Relaxed structures from a DFT study of interstitial H at the Si core of the basal 90° Shockley partial in SiC (P63mc)

They can include metastable forms and reference structures, such as a clean host or a free molecule. Learned potentials proposed many of the starting structures, and made any amorphous part.

The defect in the dipole's cell (C448HSi448, net moment 1 μB), relaxed in r2SCAN:
897
Lattice="19.5304 -20.1947 -1.4829 17.7455 20.1947 1.5496 0 0 12.3107" pbc="T T T"
C 7.012 -2.981 -0.085
Si 5.335 -2.255 -0.102
C 19.113 -17.969 -0.023
Si 20.909 -17.344 -0.028
C 15.695 -15.424 -0.004
C 20.989 -15.45 -0.006
Si 17.468 -14.8 -0.002
Si 22.781 -14.825 -0.002
C 17.502 -12.907 0.016
C 22.818 -12.919 0.022
Si 15.739 -12.276 0.019
Si 21.044 -12.285 0.022
Si 26.391 -12.311 0.045
C 10.429 -10.419 0.025
C 15.737 -10.397 0.035
C 21.053 -10.389 0.039
C 26.4 -10.393 0.05
Si 13.963 -9.78 0.035
Si 19.273 -9.759 0.04
Si 24.62 -9.745 0.046
C 8.648 -7.955 0.005
Si 10.419 -7.36 0.037
C 31.817 -5.316 0.034
Si 6.935 -4.855 -0.033
Si 28.183 -4.569 0.039
C 33.748 -2.814 0.005
C 28.178 -2.593 0.013
Si 31.984 -2.15 -0.001
C 13.94 -7.902 0.051
C 19.249 -7.863 0.057
C 24.616 -7.827 0.059
C 29.974 -7.821 0.052
Si 15.695 -7.259 0.059
Si 21.021 -7.23 0.061
Si 26.4 -7.173 0.061
C 10.411 -5.51 0.06
C 15.641 -5.376 0.081
C 20.965 -5.339 0.078
C 26.385 -5.251 0.071
Si 12.137 -4.821 0.082
Si 17.389 -4.728 0.084
Si 22.735 -4.692 0.082
C 12.082 -2.935 0.129
C 17.271 -2.836 0.104
C 22.615 -2.8 0.103
Si 15.476 -2.219 0.117
Si 20.786 -2.188 0.102
Si 26.225 -2.071 0.11
C 15.247 -0.334 0.144
C 20.565 -0.305 0.115
Si 18.76 0.322 0.114
Si 10.319 -2.409 0.154
C 25.844 -0.218 0.242
Si 13.422 0.279 0.193
Si 24.044 0.367 0.157
C 9.895 -0.575 0.451
C 8.309 -0.559 1.1
C 4.44 -2.877 1.449
Si 7.89 -2.393 1.441
C 2.936 -0.318 1.417
C 29.635 -0.191 1.364
Si 4.763 0.293 1.367
C 4.942 2.184 1.432
Si 6.78 2.769 1.438
Si 18.251 -17.332 1.517
C 23.661 -15.47 1.533
C 18.333 -15.441 1.534
Si 14.836 -14.778 1.537
Si 20.115 -14.811 1.536
Si 7.767 -7.354 1.537
C 7.78 -5.498 1.52
C 31.005 -2.756 1.544
Si 2.717 -2.214 1.454
Si 34.678 -2.185 1.54
Si 29.213 -2.046 1.522
C 34.898 -0.292 1.52
Si 36.696 0.333 1.518
Si 31.425 0.387 1.465
C 31.596 2.276 1.52
Si 33.369 2.883 1.528
Si 28.17 3.018 1.539
C 6.822 4.678 1.494
C 28.181 4.866 1.549
Si 29.951 5.449 1.549
Si 10.43 10.442 1.543
C 15.801 12.31 1.532
C 21.1 12.281 1.534
Si 17.586 12.931 1.529
Si 22.872 12.884 1.534
Si 12.244 12.977 1.531
C 17.647 14.824 1.509
C 22.909 14.761 1.511
Si 14.105 15.484 1.51
Si 19.438 15.451 1.503
C 19.559 17.348 1.473
Si 17.816 17.995 1.478
C 14.859 -12.895 1.554
C 20.154 -12.912 1.556
C 25.49 -12.943 1.576
Si 13.092 -12.274 1.556
Si 18.385 -12.282 1.558
Si 23.715 -12.293 1.567
C 13.088 -10.408 1.57
C 18.389 -10.394 1.575
C 23.726 -10.387 1.581
Si 11.313 -9.81 1.567
Si 16.614 -9.765 1.577
Si 21.943 -9.753 1.581
Si 27.292 -9.743 1.592
C 11.301 -7.948 1.577
C 16.587 -7.876 1.595
C 21.927 -7.85 1.597
C 27.297 -7.815 1.597
Si 13.052 -7.3 1.592
Si 18.35 -7.243 1.599
Si 23.706 -7.208 1.6
Si 29.08 -7.166 1.59
C 13.017 -5.426 1.617
C 18.291 -5.356 1.618
C 23.663 -5.31 1.615
C 29.094 -5.231 1.58
Si 9.542 -4.92 1.601
Si 14.75 -4.753 1.625
Si 20.05 -4.714 1.62
Si 30.927 -4.657 1.57
Si 25.444 -4.644 1.618
C 19.926 -2.822 1.637
C 25.347 -2.746 1.643
Si 18.118 -2.202 1.643
Si 23.48 -2.157 1.644
C 10.508 2.085 1.646
C 15.933 2.202 1.642
C 21.244 2.229 1.629
C 26.433 2.384 1.624
Si 12.301 2.77 1.643
Si 17.695 2.838 1.629
Si 22.984 2.874 1.625
C 12.236 4.674 1.601
C 17.612 4.727 1.603
C 22.92 4.758 1.599
Si 8.628 5.29 1.56
Si 14.019 5.333 1.599
Si 19.377 5.365 1.598
Si 24.664 5.424 1.587
C 8.637 7.222 1.554
C 13.991 7.241 1.576
C 19.338 7.257 1.578
C 24.644 7.295 1.574
C 29.956 7.318 1.564
Si 12.204 7.867 1.568
Si 17.558 7.88 1.574
Si 22.869 7.891 1.574
Si 28.18 7.918 1.566
C 12.207 9.781 1.55
C 17.551 9.771 1.555
C 22.857 9.763 1.56
Si 15.777 10.408 1.551
Si 21.089 10.395 1.554
Si 26.397 10.376 1.565
C 9.557 -3.089 1.665
C 14.648 -2.86 1.655
Si 12.865 -2.261 1.677
C 17.907 -0.317 1.653
C 23.204 -0.28 1.68
Si 16.097 0.309 1.672
Si 21.405 0.337 1.655
C 12.573 -0.378 1.759
Si 26.621 0.537 1.844
Si 10.703 0.185 1.889
Si 7.494 0.207 2.747
C 5.622 -0.36 2.877
Si 28.823 0.546 2.863
Si 20.907 -17.345 3.048
Si 6.935 -4.855 3.045
C 7.012 -2.981 2.993
Si 5.335 -2.255 2.975
C 32.236 -0.261 3.021
Si 2.08 0.321 2.967
Si 34.039 0.35 3.048
C 7.687 2.105 2.968
C 2.247 2.213 2.988
Si 4.06 2.827 2.979
Si 5.933 5.335 3.034
C 20.291 14.806 3.046
Si 22.072 15.42 3.042
Si 16.782 15.465 3.045
C 16.902 17.362 3.023
C 19.109 -17.97 3.052
C 20.988 -15.45 3.071
C 15.692 -15.425 3.073
Si 17.466 -14.801 3.076
Si 22.78 -14.826 3.075
C 17.501 -12.908 3.094
C 22.817 -12.92 3.1
Si 15.738 -12.277 3.096
Si 21.044 -12.285 3.099
Si 26.391 -12.311 3.122
C 10.429 -10.421 3.103
C 15.736 -10.397 3.112
C 21.053 -10.39 3.116
C 26.4 -10.393 3.127
Si 13.963 -9.781 3.113
Si 19.273 -9.76 3.118
Si 24.62 -9.745 3.124
C 8.648 -7.956 3.082
C 13.94 -7.902 3.129
C 19.249 -7.864 3.135
C 24.615 -7.829 3.137
C 29.973 -7.82 3.13
Si 10.419 -7.36 3.115
Si 15.695 -7.26 3.136
Si 21.02 -7.231 3.138
Si 26.399 -7.175 3.138
C 10.411 -5.511 3.138
C 26.382 -5.255 3.148
C 31.814 -5.314 3.112
Si 28.178 -4.569 3.117
C 33.739 -2.809 3.082
C 28.166 -2.595 3.091
Si 31.969 -2.147 3.074
C 34.211 2.24 3.065
C 29.01 2.393 3.059
Si 9.545 2.694 3.137
Si 30.769 2.941 3.063
C 9.528 4.628 3.117
C 14.933 4.711 3.143
C 20.273 4.737 3.14
C 25.545 4.826 3.129
C 30.815 4.815 3.083
Si 11.32 5.299 3.13
Si 16.707 5.354 3.138
Si 22.029 5.38 3.134
Si 27.301 5.461 3.097
C 11.311 7.223 3.109
C 16.67 7.253 3.116
C 21.995 7.265 3.116
C 27.295 7.322 3.104
Si 9.532 7.869 3.093
Si 14.884 7.874 3.112
Si 20.219 7.882 3.113
Si 25.52 7.907 3.111
C 9.538 9.792 3.082
C 14.882 9.774 3.093
C 20.208 9.766 3.096
C 25.511 9.768 3.104
Si 13.105 10.419 3.087
Si 18.439 10.403 3.091
Si 23.738 10.382 3.097
C 13.127 12.331 3.073
C 18.458 12.299 3.071
C 23.74 12.256 3.078
Si 14.921 12.945 3.069
Si 20.235 12.917 3.069
C 14.979 14.841 3.052
C 15.642 -5.376 3.159
C 20.964 -5.34 3.155
Si 12.137 -4.821 3.16
Si 17.389 -4.728 3.161
Si 22.733 -4.694 3.158
C 12.082 -2.935 3.207
C 17.272 -2.836 3.181
C 22.609 -2.802 3.177
Si 10.319 -2.409 3.232
Si 15.477 -2.219 3.195
Si 20.782 -2.187 3.177
Si 26.213 -2.075 3.186
C 15.247 -0.334 3.221
C 20.551 -0.305 3.185
Si 18.753 0.322 3.187
Si 24.019 0.366 3.233
C 13.242 2.171 3.194
C 18.598 2.216 3.17
C 23.86 2.258 3.17
Si 15.015 2.819 3.177
Si 20.35 2.852 3.163
Si 25.566 2.964 3.158
C 25.806 -0.226 3.321
Si 13.422 0.279 3.27
C 9.896 -0.575 3.528
C 8.309 -0.56 4.178
Si 4.763 0.293 4.445
C 4.44 -2.877 4.527
Si 7.89 -2.393 4.519
Si 2.717 -2.215 4.532
C 2.937 -0.319 4.495
C 29.599 -0.184 4.462
Si 31.397 0.388 4.544
C 4.942 2.184 4.509
Si 6.781 2.769 4.516
C 18.016 19.891 4.536
Si 18.251 -17.332 4.593
C 23.661 -15.47 4.61
C 18.333 -15.441 4.611
Si 14.835 -14.778 4.615
Si 20.115 -14.811 4.613
C 14.858 -12.895 4.633
C 20.154 -12.912 4.634
Si 13.092 -12.275 4.634
Si 18.386 -12.282 4.636
Si 23.714 -12.293 4.644
C 13.088 -10.409 4.648
Si 11.313 -9.81 4.645
Si 7.767 -7.354 4.615
C 7.78 -5.498 4.598
Si 30.923 -4.654 4.648
C 30.995 -2.753 4.623
Si 34.672 -2.185 4.615
Si 29.199 -2.041 4.601
C 34.883 -0.291 4.588
Si 36.689 0.333 4.591
C 31.589 2.275 4.596
Si 33.363 2.881 4.604
Si 28.166 3.011 4.615
C 6.822 4.678 4.572
C 28.179 4.861 4.627
Si 8.628 5.29 4.637
Si 29.949 5.446 4.627
C 8.637 7.222 4.631
C 29.955 7.316 4.642
Si 12.204 7.867 4.646
Si 28.18 7.915 4.645
C 12.207 9.781 4.628
C 17.551 9.771 4.633
C 22.857 9.763 4.638
Si 10.43 10.443 4.621
Si 15.777 10.408 4.628
Si 21.089 10.395 4.632
Si 26.397 10.375 4.643
C 15.801 12.31 4.61
C 21.101 12.281 4.611
Si 17.586 12.931 4.607
Si 22.872 12.884 4.612
Si 12.242 12.978 4.609
C 17.647 14.824 4.587
C 22.91 14.761 4.589
Si 14.101 15.487 4.587
Si 19.438 15.451 4.581
C 19.559 17.348 4.551
Si 17.816 17.995 4.556
C 25.49 -12.943 4.654
C 18.389 -10.394 4.653
C 23.726 -10.387 4.659
Si 16.614 -9.765 4.654
Si 21.942 -9.754 4.659
Si 27.292 -9.743 4.67
C 11.301 -7.948 4.654
C 16.587 -7.875 4.672
C 21.926 -7.851 4.675
C 27.296 -7.815 4.675
Si 13.053 -7.3 4.669
Si 18.35 -7.243 4.677
Si 23.705 -7.209 4.678
Si 29.079 -7.164 4.668
C 13.017 -5.426 4.695
C 18.291 -5.355 4.696
C 23.66 -5.312 4.693
C 29.09 -5.228 4.659
Si 9.542 -4.92 4.678
Si 14.75 -4.753 4.702
Si 20.05 -4.714 4.698
Si 25.439 -4.649 4.693
C 9.557 -3.089 4.742
C 14.648 -2.86 4.732
C 19.926 -2.821 4.716
C 25.334 -2.755 4.715
Si 18.118 -2.201 4.721
Si 23.468 -2.158 4.718
C 17.907 -0.316 4.731
C 23.161 -0.284 4.742
Si 21.382 0.337 4.725
C 10.509 2.085 4.724
C 15.932 2.202 4.72
C 21.238 2.23 4.706
C 26.427 2.381 4.696
Si 12.302 2.77 4.721
Si 17.695 2.838 4.707
Si 22.977 2.877 4.702
C 12.236 4.674 4.679
C 17.612 4.727 4.681
C 22.918 4.76 4.677
Si 14.019 5.333 4.676
Si 19.377 5.365 4.675
Si 24.663 5.424 4.667
C 13.991 7.241 4.653
C 19.338 7.257 4.655
C 24.643 7.295 4.653
Si 17.558 7.88 4.652
Si 22.869 7.89 4.652
Si 12.865 -2.261 4.755
C 12.573 -0.378 4.837
Si 16.097 0.309 4.75
Si 26.584 0.527 4.899
Si 10.703 0.185 4.967
Si 7.494 0.207 5.825
C 5.623 -0.36 5.955
Si 2.079 0.321 6.042
Si 28.77 0.543 5.986
C 7.687 2.105 6.045
C 19.111 -17.969 6.129
Si 20.908 -17.344 6.125
C 20.989 -15.45 6.148
Si 6.936 -4.855 6.122
C 7.013 -2.981 6.071
Si 5.335 -2.255 6.053
C 32.233 -0.261 6.092
Si 34.039 0.35 6.121
C 2.246 2.213 6.064
C 34.212 2.24 6.14
C 29.009 2.39 6.137
Si 4.06 2.827 6.056
Si 30.768 2.939 6.139
Si 5.933 5.334 6.112
C 18.459 12.299 6.149
Si 14.921 12.946 6.146
Si 20.236 12.917 6.146
C 14.977 14.843 6.129
C 20.291 14.806 6.124
Si 22.072 15.42 6.119
Si 16.781 15.466 6.123
C 16.898 17.364 6.1
C 15.696 -15.422 6.151
Si 17.469 -14.8 6.153
Si 22.78 -14.825 6.153
C 17.503 -12.906 6.172
C 22.817 -12.92 6.178
Si 15.74 -12.275 6.173
Si 21.044 -12.285 6.177
Si 26.39 -12.311 6.2
C 10.429 -10.421 6.18
C 15.737 -10.396 6.189
C 21.053 -10.39 6.194
C 26.4 -10.393 6.205
Si 13.963 -9.78 6.19
Si 19.273 -9.759 6.195
Si 24.62 -9.745 6.202
C 8.648 -7.956 6.16
C 13.94 -7.902 6.206
C 19.249 -7.863 6.213
C 24.615 -7.828 6.214
C 29.972 -7.819 6.208
Si 10.42 -7.36 6.192
Si 15.695 -7.259 6.214
Si 21.02 -7.23 6.216
Si 26.399 -7.174 6.216
C 10.411 -5.51 6.216
C 15.642 -5.376 6.237
C 20.964 -5.339 6.233
C 26.381 -5.252 6.226
C 31.812 -5.311 6.189
Si 12.137 -4.82 6.237
Si 17.389 -4.728 6.239
Si 22.733 -4.693 6.237
Si 28.175 -4.565 6.196
C 33.736 -2.808 6.16
C 28.159 -2.583 6.173
Si 31.965 -2.148 6.15
C 18.596 2.216 6.249
C 23.854 2.258 6.245
Si 9.545 2.694 6.215
Si 20.348 2.851 6.242
Si 25.566 2.96 6.23
C 9.528 4.628 6.194
C 14.933 4.711 6.221
C 20.272 4.737 6.219
C 25.546 4.821 6.209
C 30.814 4.813 6.162
Si 11.32 5.299 6.208
Si 16.707 5.354 6.216
Si 22.028 5.38 6.213
Si 27.303 5.454 6.177
C 11.311 7.223 6.186
C 16.67 7.253 6.194
C 21.995 7.265 6.194
C 27.296 7.317 6.183
Si 9.531 7.869 6.171
Si 14.884 7.874 6.189
Si 20.219 7.882 6.191
Si 25.52 7.905 6.19
C 9.537 9.792 6.16
C 14.882 9.774 6.17
C 20.208 9.766 6.174
C 25.512 9.767 6.183
Si 13.105 10.419 6.165
Si 18.439 10.403 6.169
Si 23.738 10.382 6.174
C 13.127 12.332 6.15
C 23.74 12.255 6.156
C 12.082 -2.935 6.284
C 17.272 -2.835 6.26
C 22.609 -2.8 6.257
Si 10.319 -2.409 6.309
Si 15.477 -2.219 6.273
Si 20.781 -2.186 6.256
Si 26.193 -2.081 6.253
C 15.248 -0.334 6.3
C 20.551 -0.303 6.269
C 25.709 -0.246 6.331
Si 13.423 0.279 6.348
Si 18.753 0.323 6.269
Si 23.963 0.364 6.287
C 13.242 2.171 6.272
Si 15.015 2.819 6.255
C 9.896 -0.575 6.606
C 8.309 -0.56 7.255
Si 4.763 0.293 7.522
C 4.44 -2.877 7.604
Si 7.89 -2.393 7.596
Si 2.717 -2.214 7.609
C 2.936 -0.318 7.572
C 29.61 -0.173 7.562
Si 31.429 0.393 7.621
C 4.942 2.184 7.587
Si 6.78 2.769 7.594
C 6.822 4.678 7.649
C 19.558 17.348 7.628
Si 17.815 17.996 7.632
C 18.014 19.892 7.608
Si 18.256 -17.33 7.671
C 23.661 -15.47 7.688
C 18.335 -15.439 7.689
Si 14.845 -14.769 7.694
Si 20.116 -14.81 7.691
C 14.862 -12.89 7.71
C 20.155 -12.911 7.712
C 25.49 -12.943 7.731
Si 13.094 -12.273 7.711
Si 18.386 -12.281 7.714
Si 23.715 -12.293 7.722
C 13.088 -10.408 7.725
C 18.39 -10.393 7.731
C 23.726 -10.387 7.737
Si 11.313 -9.81 7.722
Si 16.614 -9.764 7.732
Si 21.943 -9.753 7.737
Si 27.292 -9.743 7.747
C 11.301 -7.948 7.732
C 16.587 -7.875 7.75
Si 7.767 -7.354 7.692
Si 13.053 -7.3 7.747
Si 29.079 -7.163 7.746
C 7.78 -5.497 7.676
C 29.091 -5.225 7.736
Si 30.924 -4.652 7.726
C 30.996 -2.749 7.702
Si 34.675 -2.184 7.691
Si 29.198 -2.036 7.69
C 34.89 -0.29 7.66
Si 36.692 0.334 7.665
C 31.598 2.281 7.674
Si 33.373 2.885 7.681
Si 28.182 2.996 7.694
C 28.181 4.85 7.71
Si 8.628 5.29 7.715
Si 24.663 5.422 7.746
Si 29.95 5.446 7.705
C 8.637 7.222 7.709
C 13.991 7.241 7.731
C 19.338 7.257 7.733
C 24.643 7.293 7.731
C 29.954 7.315 7.72
Si 12.204 7.867 7.723
Si 17.558 7.88 7.73
Si 22.869 7.89 7.73
Si 28.18 7.916 7.722
C 12.206 9.781 7.706
C 17.551 9.771 7.711
C 22.857 9.762 7.715
Si 10.43 10.443 7.699
Si 15.777 10.408 7.706
Si 21.09 10.394 7.709
Si 26.397 10.376 7.72
C 15.801 12.311 7.687
C 21.101 12.281 7.689
Si 17.586 12.931 7.684
Si 22.872 12.884 7.69
Si 12.242 12.979 7.686
C 17.647 14.824 7.664
C 22.91 14.761 7.667
Si 14.1 15.488 7.665
Si 19.438 15.451 7.658
C 21.927 -7.85 7.752
C 27.296 -7.813 7.752
Si 18.351 -7.242 7.754
Si 23.705 -7.208 7.756
C 13.017 -5.426 7.772
C 18.292 -5.355 7.774
C 23.661 -5.31 7.771
Si 9.542 -4.92 7.756
Si 14.75 -4.753 7.78
Si 20.05 -4.713 7.777
Si 25.441 -4.645 7.773
C 9.557 -3.089 7.82
C 14.648 -2.86 7.81
C 19.928 -2.821 7.796
C 25.338 -2.749 7.797
Si 12.865 -2.261 7.832
Si 18.119 -2.201 7.8
Si 23.47 -2.156 7.799
C 17.909 -0.316 7.813
C 23.171 -0.281 7.833
Si 16.098 0.309 7.829
Si 21.387 0.336 7.812
Si 26.477 0.506 7.834
C 10.509 2.085 7.802
C 15.932 2.202 7.798
C 21.239 2.229 7.785
C 26.442 2.358 7.772
Si 12.302 2.77 7.799
Si 17.695 2.838 7.786
Si 22.978 2.876 7.781
C 12.236 4.674 7.756
C 17.612 4.727 7.759
C 22.918 4.758 7.755
Si 14.019 5.333 7.754
Si 19.377 5.365 7.754
C 12.573 -0.378 7.915
Si 10.703 0.185 8.045
Si 7.493 0.207 8.903
C 5.622 -0.36 9.033
C 7.012 -2.981 9.148
Si 5.335 -2.255 9.13
Si 2.079 0.321 9.12
C 7.686 2.106 9.123
C 2.247 2.214 9.142
Si 4.06 2.827 9.134
C 19.113 -17.968 9.208
Si 20.909 -17.344 9.204
C 15.7 -15.419 9.229
C 20.989 -15.45 9.226
Si 17.472 -14.798 9.232
Si 22.781 -14.825 9.231
C 17.504 -12.905 9.25
C 8.648 -7.955 9.237
Si 6.935 -4.855 9.2
C 33.744 -2.811 9.236
Si 31.978 -2.147 9.228
C 32.264 -0.258 9.17
Si 34.057 0.351 9.197
Si 29.068 0.582 9.152
C 34.218 2.242 9.219
C 29.049 2.416 9.228
Si 30.802 2.966 9.224
C 30.827 4.829 9.242
Si 5.933 5.335 9.189
Si 9.531 7.869 9.249
C 9.537 9.793 9.238
C 14.882 9.774 9.248
Si 13.105 10.419 9.242
Si 18.439 10.403 9.246
C 13.127 12.331 9.227
C 18.459 12.299 9.226
C 23.74 12.256 9.234
Si 14.921 12.946 9.223
Si 20.236 12.917 9.224
C 14.978 14.842 9.205
C 20.291 14.806 9.201
Si 22.072 15.42 9.197
Si 16.781 15.465 9.2
C 16.9 17.363 9.176
C 22.818 -12.919 9.255
Si 15.74 -12.274 9.252
Si 21.045 -12.285 9.255
Si 26.39 -12.311 9.278
C 10.429 -10.419 9.258
C 15.737 -10.395 9.268
C 21.053 -10.389 9.272
C 26.4 -10.393 9.283
Si 13.963 -9.78 9.268
Si 19.273 -9.759 9.273
Si 24.62 -9.744 9.28
C 13.94 -7.902 9.284
C 19.249 -7.863 9.29
C 24.616 -7.827 9.292
C 29.973 -7.82 9.285
Si 10.42 -7.359 9.27
Si 15.695 -7.259 9.292
Si 21.021 -7.23 9.294
Si 26.4 -7.171 9.294
C 10.411 -5.51 9.293
C 15.642 -5.376 9.314
C 20.965 -5.338 9.312
C 31.816 -5.314 9.264
C 26.384 -5.248 9.304
Si 12.137 -4.82 9.315
Si 17.389 -4.728 9.317
Si 22.734 -4.692 9.316
Si 28.181 -4.563 9.276
C 17.272 -2.836 9.338
C 22.614 -2.799 9.339
C 28.172 -2.579 9.257
Si 20.785 -2.187 9.337
Si 26.209 -2.072 9.334
H 27.657 0.282 9.265
C 18.599 2.215 9.328
C 23.861 2.256 9.322
Si 9.544 2.694 9.293
Si 15.015 2.819 9.333
Si 20.35 2.851 9.321
Si 25.573 2.949 9.315
C 9.528 4.628 9.272
C 14.933 4.711 9.299
C 20.273 4.737 9.297
C 25.549 4.815 9.282
Si 11.32 5.299 9.286
Si 16.707 5.354 9.294
Si 22.029 5.379 9.291
Si 27.303 5.458 9.253
C 11.311 7.223 9.264
C 16.67 7.253 9.272
C 21.995 7.265 9.272
C 27.295 7.319 9.259
Si 14.884 7.874 9.267
Si 20.219 7.882 9.269
Si 25.52 7.906 9.266
C 20.208 9.766 9.251
C 25.511 9.768 9.26
Si 23.738 10.382 9.252
C 12.082 -2.935 9.362
Si 10.319 -2.409 9.387
Si 15.477 -2.219 9.351
C 15.248 -0.334 9.378
C 20.559 -0.304 9.354
C 25.793 -0.225 9.43
Si 13.423 0.279 9.426
Si 18.757 0.322 9.35
Si 24.012 0.364 9.375
C 13.242 2.171 9.35
C 9.895 -0.575 9.683
C 8.309 -0.559 10.333
C 2.935 -0.318 10.65
Si 4.762 0.293 10.6
C 4.44 -2.877 10.682
Si 7.89 -2.393 10.674
Si 2.717 -2.214 10.687
C 34.895 -0.29 10.743
C 29.751 -0.198 10.666
Si 36.696 0.334 10.745
Si 31.497 0.388 10.732
C 4.942 2.184 10.664
Si 6.78 2.769 10.671
C 6.822 4.678 10.727
C 17.647 14.824 10.742
C 22.91 14.761 10.744
Si 14.103 15.486 10.742
Si 19.438 15.451 10.735
C 19.559 17.348 10.705
Si 17.816 17.996 10.709
C 18.014 19.892 10.686
Si 18.258 -17.33 10.752
C 23.661 -15.47 10.766
C 18.336 -15.439 10.768
Si 14.839 -14.775 10.771
Si 20.117 -14.81 10.769
C 14.86 -12.893 10.787
C 20.155 -12.911 10.79
C 25.49 -12.943 10.809
Si 13.093 -12.272 10.79
Si 18.386 -12.281 10.792
Si 23.715 -12.292 10.8
C 13.088 -10.407 10.803
C 18.39 -10.393 10.809
C 23.727 -10.387 10.814
Si 11.313 -9.81 10.8
Si 16.614 -9.764 10.81
Si 21.943 -9.753 10.814
Si 27.292 -9.743 10.825
C 11.301 -7.948 10.809
C 16.587 -7.875 10.828
C 21.928 -7.849 10.83
C 27.297 -7.814 10.83
Si 7.767 -7.354 10.77
Si 13.053 -7.3 10.825
Si 18.351 -7.243 10.832
Si 23.707 -7.207 10.834
Si 29.081 -7.165 10.823
C 7.78 -5.497 10.753
C 23.664 -5.308 10.849
C 29.096 -5.229 10.813
Si 9.542 -4.92 10.834
Si 30.932 -4.659 10.803
C 31.017 -2.762 10.779
Si 34.679 -2.185 10.77
Si 29.234 -2.045 10.764
C 31.614 2.282 10.759
C 26.446 2.375 10.848
Si 33.382 2.889 10.764
Si 28.178 3.021 10.778
C 12.236 4.674 10.834
C 17.612 4.727 10.837
C 22.921 4.757 10.832
C 28.184 4.867 10.784
Si 8.628 5.29 10.793
Si 14.019 5.333 10.832
Si 19.377 5.365 10.832
Si 24.666 5.421 10.821
Si 29.954 5.453 10.784
C 8.637 7.222 10.787
C 13.991 7.241 10.809
C 19.338 7.257 10.811
C 24.644 7.293 10.807
C 29.956 7.32 10.798
Si 12.204 7.867 10.801
Si 17.558 7.88 10.807
Si 22.87 7.89 10.807
Si 28.18 7.917 10.799
C 12.207 9.781 10.783
C 17.551 9.771 10.788
C 22.857 9.762 10.793
Si 10.43 10.443 10.776
Si 15.777 10.408 10.783
Si 21.09 10.394 10.787
Si 26.397 10.376 10.798
C 15.801 12.31 10.765
C 21.101 12.281 10.767
Si 17.586 12.931 10.762
Si 22.872 12.884 10.767
Si 12.243 12.978 10.763
C 13.017 -5.426 10.85
C 18.292 -5.355 10.852
Si 14.75 -4.753 10.858
Si 20.05 -4.714 10.854
Si 25.445 -4.64 10.852
C 9.557 -3.089 10.897
C 14.648 -2.86 10.888
C 19.927 -2.822 10.873
C 25.349 -2.741 10.879
Si 12.865 -2.261 10.91
Si 18.119 -2.202 10.877
Si 23.482 -2.156 10.88
C 17.909 -0.317 10.89
C 23.21 -0.28 10.918
Si 16.098 0.309 10.907
Si 21.408 0.337 10.892
C 10.508 2.086 10.879
C 15.933 2.202 10.876
C 21.245 2.229 10.863
Si 12.301 2.77 10.876
Si 17.696 2.838 10.863
Si 22.985 2.873 10.859
C 12.573 -0.378 10.992
Si 26.638 0.522 11.036
Si 10.703 0.185 11.122
Si 7.493 0.207 11.98
C 5.622 -0.36 12.11
Si 28.858 0.544 12.096
Si 2.079 0.321 12.199
C 7.686 2.106 12.201
C 2.247 2.214 12.221
Si 4.06 2.827 12.212
C 32.289 -0.265 12.272
Si 34.069 0.349 12.29
C 34.222 2.241 12.301
C 29.018 2.395 12.297
Si 30.779 2.945 12.3
C 9.528 4.628 12.35
C 30.818 4.817 12.317
Si 5.933 5.335 12.267
Si 27.302 5.463 12.33
C 11.311 7.223 12.342
C 16.67 7.253 12.349
C 21.995 7.265 12.349
C 27.296 7.323 12.337
Si 9.531 7.869 12.326
Si 14.884 7.874 12.345
Si 20.219 7.882 12.347
Si 25.52 7.907 12.343
C 9.538 9.793 12.315
C 14.882 9.774 12.325
C 20.208 9.766 12.329
C 25.511 9.768 12.337
Si 13.105 10.419 12.32
Si 18.439 10.403 12.324
Si 23.738 10.382 12.329
C 13.127 12.331 12.304
C 18.459 12.299 12.304
C 23.74 12.256 12.311
Si 14.921 12.945 12.301
Si 20.235 12.917 12.301
C 14.979 14.841 12.283
C 20.291 14.806 12.279
Si 22.072 15.42 12.275
Si 16.782 15.465 12.278
C 16.903 17.363 12.254
C 13.241 2.171 12.428
C 18.6 2.215 12.404
C 23.868 2.257 12.402
Si 9.544 2.694 12.37
Si 15.015 2.819 12.41
Si 20.352 2.851 12.398
Si 25.576 2.957 12.389
C 14.933 4.711 12.376
C 20.273 4.737 12.374
C 25.549 4.822 12.36
Si 11.32 5.299 12.363
Si 16.707 5.354 12.371
Si 22.03 5.379 12.368
C 18.015 19.892 13.767
